Relaxed structures: Fd-3m Ge(110) on Pnma SrHfO3(010)

3 cells of Ge(110) on 2 of SrHfO3(010), with [001] along [001]; the film is strained by +1.8% and −3.7% in the plane and +0.2% along its normal. The learned potential PET-MAD placed the film on the substrate, for up to three pairs of terminations. DFT then relaxed up to 6 Å on each side of the interface, with the rest of the substrate held and the rest of the film rigid, and the same atoms of each slab alone.

The interface (Ge66H6Hf20O60Sr20), relaxed in r2SCAN+rVV10:
172
Lattice="5.7614 0 0 0 11.558 0 0 0 56" pbc="T T F"
O 3.241 2.734 6.957
O 5.402 5.622 6.957
O 3.241 8.513 6.957
O 5.402 11.401 6.957
Sr 2.999 0.218 7.097
Sr 5.648 3.11 7.101
Sr 2.999 5.997 7.097
Sr 5.648 8.889 7.101
O 1.177 1.712 8.719
O 1.706 4.602 8.72
O 1.177 7.491 8.719
O 1.706 10.381 8.72
Hf 0.015 0.022 8.953
Hf 2.866 2.91 8.953
Hf 0.015 5.801 8.953
Hf 2.866 8.689 8.953
O 4.068 1.192 9.24
O 4.577 4.08 9.241
O 4.068 6.971 9.24
O 4.577 9.859 9.241
O 0.386 0.096 11.036
O 2.497 2.986 11.036
O 0.386 5.875 11.036
O 2.497 8.765 11.036
Sr 5.743 2.741 11.053
Sr 2.902 5.629 11.051
Sr 5.743 8.52 11.053
Sr 2.902 11.408 11.051
O 4.139 1.263 12.776
O 4.503 4.152 12.776
O 4.139 7.042 12.776
O 4.503 9.931 12.776
Hf 0 0 13.067
Hf 2.881 2.889 13.067
Hf 0 5.779 13.067
Hf 2.881 8.668 13.067
O 1.258 1.627 13.358
O 1.622 4.516 13.358
O 1.258 7.406 13.358
O 1.622 10.295 13.358
Sr 2.851 0.141 15.104
O 3.273 2.81 15.104
Sr 0.03 3.031 15.104
O 5.369 5.7 15.104
Sr 2.851 5.92 15.104
O 3.273 8.589 15.104
Sr 0.03 8.81 15.104
O 5.369 11.479 15.104
O 1.258 1.627 16.849
O 1.622 4.516 16.849
O 1.258 7.406 16.849
O 1.622 10.295 16.849
Hf 0 0 17.14
Hf 2.881 2.889 17.14
Hf 0 5.779 17.14
Hf 2.881 8.668 17.14
O 4.139 1.263 17.432
O 4.503 4.152 17.432
O 4.139 7.042 17.432
O 4.503 9.931 17.432
O 0.393 0.079 19.177
Sr 5.731 2.748 19.177
O 2.488 2.969 19.177
Sr 2.91 5.638 19.177
O 0.393 5.858 19.177
Sr 5.731 8.527 19.177
O 2.488 8.748 19.177
Sr 2.91 11.417 19.177
O 4.172 1.298 20.87
O 4.498 4.15 20.879
O 4.142 7.039 20.936
O 4.469 9.961 20.942
Hf 5.758 0.002 21.212
Hf 2.903 2.879 21.205
Hf 5.756 5.753 21.216
Hf 2.847 8.655 21.194
O 1.319 1.599 21.479
O 1.618 4.484 21.506
O 1.243 7.375 21.485
O 1.573 10.275 21.484
Sr 0.087 2.945 23.198
O 3.225 8.63 23.185
Sr 5.707 8.738 23.25
Sr 2.84 0.037 23.264
O 5.331 0.198 23.259
O 3.367 2.842 23.331
O 5.313 5.559 23.268
Sr 2.838 5.893 23.258
O 1.344 7.282 24.688
O 1.39 10.133 24.677
O 1.451 4.374 24.841
O 1.41 1.477 24.852
Hf 2.852 8.697 25.149
Hf 5.755 5.883 25.233
O 4.286 10.136 25.22
Hf 0.002 11.509 25.233
Hf 2.761 2.919 25.269
O 4.261 7.218 25.254
O 4.21 1.326 26.029
O 4.225 4.459 26.034
Ge 1.774 6.59 27.578
Ge 1.769 10.75 27.578
Ge 3.444 1.007 27.755
Ge 3.453 4.78 27.762
Ge 1.898 2.895 27.858
Ge 2.924 8.67 28.184
Ge 4.934 0.959 29.714
Ge 4.936 4.814 29.723
Ge 4.856 8.665 29.723
Ge 0.625 6.755 29.774
Ge 0.625 10.574 29.776
Ge 0.618 2.886 29.855
Ge 3.503 0.947 31.733
Ge 3.5 4.825 31.736
Ge 2.049 2.885 31.809
Ge 2.02 6.754 31.778
Ge 3.498 8.665 31.79
Ge 2.021 10.578 31.778
Ge 4.906 0.96 33.773
Ge 0.614 2.886 33.773
Ge 4.906 4.812 33.773
Ge 0.614 6.738 33.773
Ge 4.906 8.665 33.773
Ge 0.614 10.591 33.773
Ge 3.495 0.959 35.778
Ge 2.026 2.886 35.778
Ge 3.495 4.812 35.778
Ge 2.026 6.738 35.778
Ge 3.495 8.665 35.778
Ge 2.026 10.591 35.778
Ge 4.906 0.96 37.783
Ge 0.614 2.886 37.783
Ge 4.906 4.812 37.783
Ge 0.614 6.738 37.783
Ge 4.906 8.665 37.783
Ge 0.614 10.591 37.783
Ge 3.495 0.959 39.788
Ge 2.026 2.886 39.788
Ge 3.495 4.812 39.788
Ge 2.026 6.738 39.788
Ge 3.495 8.665 39.788
Ge 2.026 10.591 39.788
Ge 4.906 0.96 41.793
Ge 0.614 2.886 41.793
Ge 4.906 4.812 41.793
Ge 0.614 6.738 41.793
Ge 4.906 8.665 41.793
Ge 0.614 10.591 41.793
Ge 3.498 0.961 43.796
Ge 2.026 2.887 43.795
Ge 3.498 4.813 43.796
Ge 2.026 6.74 43.795
Ge 3.498 8.666 43.796
Ge 2.026 10.592 43.795
Ge 4.906 0.961 45.8
Ge 0.614 2.888 45.798
Ge 4.906 4.814 45.8
Ge 0.614 6.74 45.798
Ge 4.906 8.666 45.8
Ge 0.614 10.593 45.798
Ge 3.476 0.965 47.77
Ge 2.044 2.891 47.769
Ge 3.476 4.817 47.77
Ge 2.044 6.743 47.769
Ge 3.476 8.67 47.77
Ge 2.044 10.596 47.769
H 4.374 0.962 49.021
H 1.151 2.89 49.023
H 4.374 4.815 49.021
H 1.151 6.742 49.023
H 4.374 8.668 49.021
H 1.151 10.595 49.023

The strained slab of Fd-3m Ge(110) alone (Ge66H6), relaxed in r2SCAN+rVV10:
72
Lattice="5.7614 0 0 0 11.558 0 0 0 35.84" pbc="T T F"
Ge 1.69 2.88 7.146
Ge 1.689 6.733 7.145
Ge 1.689 10.585 7.146
Ge 2.953 0.954 7.941
Ge 2.952 4.807 7.941
Ge 2.952 8.659 7.941
Ge 0.557 2.88 9.414
Ge 0.557 6.732 9.413
Ge 0.557 10.585 9.414
Ge 4.834 0.953 9.469
Ge 4.834 4.806 9.469
Ge 4.834 8.658 9.469
Ge 3.4 0.953 11.487
Ge 1.924 2.88 11.462
Ge 3.401 4.806 11.486
Ge 1.924 6.732 11.462
Ge 3.4 8.658 11.487
Ge 1.924 10.585 11.462
Ge 4.822 0.952 13.483
Ge 0.531 2.878 13.483
Ge 4.822 4.805 13.483
Ge 0.531 6.731 13.483
Ge 4.822 8.658 13.483
Ge 0.531 10.584 13.483
Ge 3.411 0.952 15.488
Ge 1.942 2.878 15.488
Ge 3.411 4.805 15.488
Ge 1.942 6.731 15.488
Ge 3.411 8.657 15.488
Ge 1.942 10.584 15.488
Ge 4.822 0.952 17.493
Ge 0.531 2.878 17.493
Ge 4.822 4.805 17.493
Ge 0.531 6.731 17.493
Ge 4.822 8.658 17.493
Ge 0.531 10.584 17.493
Ge 3.411 0.952 19.498
Ge 1.942 2.878 19.498
Ge 3.411 4.805 19.498
Ge 1.942 6.731 19.498
Ge 3.411 8.657 19.498
Ge 1.942 10.584 19.498
Ge 4.822 0.952 21.503
Ge 0.531 2.878 21.503
Ge 4.822 4.805 21.503
Ge 0.531 6.731 21.503
Ge 4.822 8.658 21.503
Ge 0.531 10.584 21.503
Ge 3.414 0.953 23.506
Ge 1.942 2.88 23.505
Ge 3.414 4.806 23.506
Ge 1.942 6.732 23.505
Ge 3.414 8.658 23.506
Ge 1.942 10.585 23.505
Ge 4.823 0.954 25.51
Ge 0.53 2.88 25.508
Ge 4.823 4.806 25.51
Ge 0.53 6.733 25.508
Ge 4.823 8.659 25.51
Ge 0.53 10.586 25.508
Ge 3.393 0.957 27.48
Ge 1.96 2.883 27.479
Ge 3.393 4.81 27.48
Ge 1.96 6.736 27.479
Ge 3.393 8.662 27.48
Ge 1.96 10.589 27.479
H 4.29 0.955 28.731
H 1.067 2.882 28.733
H 4.29 4.808 28.731
H 1.067 6.735 28.733
H 4.29 8.66 28.731
H 1.067 10.588 28.733

The interface (Ge66H6Hf20O60Sr20), relaxed in r2SCAN+rVV10:
172
Lattice="5.7614 0 0 0 11.558 0 0 0 56" pbc="T T F"
O 4.234 1.351 6.709
O 4.414 4.239 6.702
O 4.234 7.13 6.709
O 4.414 10.018 6.702
Hf 5.706 0.008 6.958
Hf 2.937 2.899 6.959
Hf 5.706 5.787 6.958
Hf 2.937 8.678 6.959
O 1.383 1.493 7.14
O 1.503 4.384 7.14
O 1.383 7.272 7.14
O 1.503 10.163 7.14
Sr 2.836 0.076 8.772
Sr 0.044 2.965 8.769
Sr 2.836 5.855 8.772
Sr 0.044 8.744 8.769
O 3.25 2.837 8.898
O 5.396 5.722 8.897
O 3.25 8.616 8.898
O 5.396 11.501 8.897
O 1.238 1.646 10.638
O 1.643 4.537 10.641
O 1.238 7.425 10.638
O 1.643 10.316 10.641
Hf 2.87 2.878 10.943
Hf 0.008 5.767 10.944
Hf 2.87 8.657 10.943
Hf 0.008 11.546 10.944
O 4.139 1.263 11.222
O 4.503 4.152 11.222
O 4.139 7.042 11.222
O 4.503 9.931 11.222
O 0.393 0.079 12.967
Sr 5.731 2.748 12.967
O 2.488 2.969 12.967
Sr 2.91 5.638 12.967
O 0.393 5.858 12.967
Sr 5.731 8.527 12.967
O 2.488 8.748 12.967
Sr 2.91 11.417 12.967
O 4.139 1.263 14.712
O 4.503 4.152 14.712
O 4.139 7.042 14.712
O 4.503 9.931 14.712
Hf 0 0 15.004
Hf 2.881 2.889 15.004
Hf 0 5.779 15.004
Hf 2.881 8.668 15.004
O 1.258 1.627 15.295
O 1.622 4.516 15.295
O 1.258 7.406 15.295
O 1.622 10.295 15.295
Sr 2.851 0.141 17.04
O 3.273 2.81 17.04
Sr 0.03 3.031 17.04
O 5.369 5.7 17.04
Sr 2.851 5.92 17.04
O 3.273 8.589 17.04
Sr 0.03 8.81 17.04
O 5.369 11.479 17.04
O 1.258 1.627 18.785
O 1.622 4.516 18.785
O 1.258 7.406 18.785
O 1.622 10.295 18.785
Hf 0 0 19.077
Hf 2.881 2.889 19.077
Hf 0 5.779 19.077
Hf 2.881 8.668 19.077
O 4.139 1.263 19.368
O 4.503 4.152 19.368
O 4.139 7.042 19.368
O 4.503 9.931 19.368
O 0.386 0.078 21.126
Sr 5.74 2.737 21.095
O 2.485 2.98 21.098
Sr 2.92 5.628 21.103
O 0.403 5.878 21.118
Sr 5.736 8.527 21.111
O 2.493 8.755 21.112
Sr 2.904 11.401 21.107
O 4.095 1.205 22.876
O 4.568 4.122 22.855
O 4.102 6.984 22.892
O 4.557 9.892 22.907
Hf 5.754 0.01 23.135
Hf 0.024 5.787 23.125
Hf 2.882 2.924 23.188
Hf 2.867 8.685 23.213
O 1.201 1.674 23.433
O 1.688 4.601 23.429
O 1.658 10.362 23.438
O 1.18 7.465 23.454
Sr 2.801 0.292 25.12
O 3.314 2.773 25.109
Sr 5.685 3.033 25.11
Sr 2.977 5.994 25.132
O 3.268 8.525 25.149
Sr 5.676 8.85 25.131
O 5.399 5.599 25.229
O 5.448 11.447 25.261
Ge 0.379 5.821 26.989
Ge 5.182 0.125 27.159
Ge 1.288 1.672 27.756
Ge 4.478 7.395 27.976
Ge 0.07 3.782 28.459
Ge 5.497 9.585 28.506
Ge 2.371 1.125 29.861
Ge 3.144 6.874 29.922
Ge 3.789 3.161 29.964
Ge 1.887 4.746 29.981
Ge 1.787 8.939 30.01
Ge 3.655 10.565 29.992
Ge 0.775 1.099 31.914
Ge 4.785 6.86 31.939
Ge 4.987 3.003 32.072
Ge 0.608 4.966 32.054
Ge 0.527 8.791 32.081
Ge 4.934 10.774 32.067
Ge 2.033 1.099 34.031
Ge 3.502 3.025 34.031
Ge 2.033 4.952 34.031
Ge 3.502 6.878 34.031
Ge 2.033 8.805 34.031
Ge 3.502 10.731 34.031
Ge 0.622 1.099 36.036
Ge 4.913 3.026 36.036
Ge 0.622 4.952 36.036
Ge 4.913 6.878 36.036
Ge 0.622 8.804 36.036
Ge 4.913 10.731 36.036
Ge 2.033 1.099 38.041
Ge 3.502 3.025 38.041
Ge 2.033 4.952 38.041
Ge 3.502 6.878 38.041
Ge 2.033 8.805 38.041
Ge 3.502 10.731 38.041
Ge 0.622 1.099 40.046
Ge 4.913 3.026 40.046
Ge 0.622 4.952 40.046
Ge 4.913 6.878 40.046
Ge 0.622 8.804 40.046
Ge 4.913 10.731 40.046
Ge 2.033 1.099 42.051
Ge 3.502 3.025 42.051
Ge 2.033 4.952 42.051
Ge 3.502 6.878 42.051
Ge 2.033 8.805 42.051
Ge 3.502 10.731 42.051
Ge 0.624 1.1 44.054
Ge 4.914 3.027 44.053
Ge 0.624 4.953 44.054
Ge 4.914 6.879 44.053
Ge 0.624 8.805 44.054
Ge 4.914 10.732 44.053
Ge 2.033 1.101 46.058
Ge 3.502 3.027 46.056
Ge 2.033 4.953 46.058
Ge 3.502 6.88 46.056
Ge 2.033 8.806 46.058
Ge 3.502 10.733 46.056
Ge 0.603 1.104 48.028
Ge 4.932 3.03 48.027
Ge 0.603 4.957 48.028
Ge 4.932 6.883 48.027
Ge 0.603 8.809 48.028
Ge 4.932 10.736 48.027
H 1.501 1.102 49.279
H 4.039 3.029 49.281
H 1.501 4.955 49.279
H 4.039 6.882 49.281
H 1.501 8.807 49.279
H 4.039 10.735 49.281
